Relaxed surfaces of Ga4Te3Se3 (P1)

Miller indices refer to the conventional cell with roughly a = 6.9 Å, b = 7.0 Å, c = 7.0 Å, alpha = 99.8°, beta = 109.2°, gamma = 60.3°. A slab's termination, or an adsorbate's site, needn't be the most stable one. Unless it was free, the lattice is the bulk crystal's, which may come from another functional.

A (010) slab (12 Ga, 9 Se and 9 Te atoms), relaxed in r2SCAN+rVV10 with the first 12 atoms held:
30
Lattice="6.9183 0 0 2.3123 6.6461 0 0 0 30.7303" pbc="T T F"
Te 6.549 2.658 11.364
Te 7.699 6.008 13.248
Se 3.307 2.564 13.37
Ga 8.026 3.385 13.45
Te 4.538 6.091 15.11
Ga 4.376 3.458 15.283
Ga 6.633 0.225 15.413
Se 6.73 2.694 15.458
Ga 3.505 0.107 17.339
Se 8.005 5.921 17.349
Te 3.115 2.718 17.482
Te 4.265 6.067 19.367
Te 4.325 6.018 6.913
Se 6.642 2.505 7.343
Ga 4.681 3.68 7.776
Te 7.958 6.063 8.942
Ga 3.075 0.1 9.174
Ga 7.803 3.461 9.195
Se 3.181 2.6 9.328
Ga 6.924 0.038 11.189
Se 4.522 5.886 11.192
Se 6.793 2.65 19.49
Ga 4.581 3.436 19.585
Te 7.988 6.11 21.225
Ga 3.211 0.325 21.513
Ga 7.772 3.46 21.49
Se 3.273 2.773 21.584
Ga 0.25 0.514 23.088
Se 4.539 6 23.441
Te 6.741 2.88 23.797

A (210) slab (16 Ga, 12 Se and 12 Te atoms), relaxed in r2SCAN+rVV10 with the first 12 atoms held:
40
Lattice="7.0368 0 0 0.1288 12.2366 0 0 0 28.2928" pbc="T T F"
Ga 1.331 5.023 11.567
Ga 4.84 7.251 11.639
Te 1.302 0.989 13.679
Te 4.926 11.341 13.664
Se 1.337 9.132 13.836
Te 4.685 3.361 13.917
Se 1.384 5.101 13.914
Se 4.907 7.241 13.978
Ga 0.188 3.187 14.629
Ga 3.701 9.176 14.556
Ga 0.259 11.139 14.834
Ga 3.639 1.131 14.906
Te 2.991 1.204 7.24
Te 6.666 11.213 7.257
Ga 5.042 0.55 8.567
Ga 1.661 11.906 8.616
Te 5.971 5.21 10.411
Te 2.464 7.14 10.463
Se 5.908 1.244 10.601
Se 2.306 3.089 10.58
Te 5.826 9.39 10.566
Se 2.54 11.187 10.64
Ga 4.566 3.115 11.2
Ga 1.225 9.314 11.311
Te 0.164 7.132 16.933
Te 3.63 5.064 17.031
Se 0.078 2.798 17.097
Te 3.556 9.68 17.18
Se 0.345 11.245 17.213
Se 3.782 1.046 17.283
Ga 6.158 4.846 17.854
Ga 2.647 7.391 17.898
Ga 2.341 2.703 18.022
Ga 6.047 9.49 17.968
Ga 7.104 7.157 19.816
Ga 3.544 5.1 19.858
Se 6.011 5.022 20.305
Se 6.046 9.151 20.33
Se 2.481 7.256 20.362
Te 2.36 2.988 20.586

A (110) slab (12 Ga, 9 Se and 9 Te atoms), relaxed in r2SCAN+rVV10 with the first 13 atoms held:
30
Lattice="7.0368 0 0 -1.0723 6.9341 0 0 0 30.7339" pbc="T T F"
Se 0.183 4.791 12.073
Te 3.484 3.258 12.895
Ga 6.024 3.44 13.605
Te 0.101 1.054 13.803
Te 2.524 6.318 14.678
Ga 2.438 1.757 14.818
Ga 4.893 6.691 15.805
Se 5.972 4.451 15.87
Ga 1.299 4.828 16.484
Se 2.505 2.849 16.887
Se 6.019 0.932 17.838
Te 1.211 6.332 18.661
Ga 3.751 6.515 19.37
Te 4.749 6.887 6.974
Te 1.291 4.919 8.029
Ga 0.83 0.03 8.412
Te 4.779 3.191 8.846
Ga 3.679 5.622 9.018
Ga 0.066 3.613 10.06
Se 1.255 1.427 10.252
Ga 3.71 1.736 10.784
Se 3.709 6.615 11.131
Te 5.012 4.181 19.692
Ga 0.148 5.15 20.886
Te 1.468 2.852 20.968
Se 4.663 0.474 21.536
Ga 4.029 2.837 21.804
Ga 6.794 1.35 22.449
Se 0.088 6.4 22.891
Se 5.455 2.921 23.716

A (100) slab (12 Ga, 9 Se and 9 Te atoms), relaxed in r2SCAN+rVV10 with the first 15 atoms held:
30
Lattice="7.0368 0 0 1.2011 6.9379 0 0 0 31.314" pbc="T T F"
Se 2.409 0.087 12.004
Ga 5.974 6.725 12.659
Te 5.999 2.117 12.892
Ga 1.331 1.388 13.829
Te 2.503 3.772 13.793
Ga 4.84 3.32 14.942
Te 5.886 5.752 15.12
Ga 1.389 5.264 15.666
Se 1.384 0.351 15.936
Se 4.907 2.209 17.001
Se 1.337 3.944 17.766
Ga 3.701 3.644 18.422
Te 4.926 5.974 18.655
Te 0.23 0.692 19.556
Ga 7.296 5.245 19.591
Te 1.087 4.967 7.254
Te 4.729 6.859 8.116
Ga 3.171 4.836 8.632
Ga 7.151 6.448 9.2
Te 6.927 1.918 9.251
Ga 2.313 1.481 9.914
Se 3.764 3.349 10.274
Se 7.105 5.244 11.253
Ga 2.628 0.23 20.71
Te 3.537 2.705 20.936
Ga 6.004 2.032 21.505
Se 7.283 4.225 21.728
Ga 1.444 6.243 22.6
Se 3.748 6.089 22.816
Se 5.916 0.91 23.584
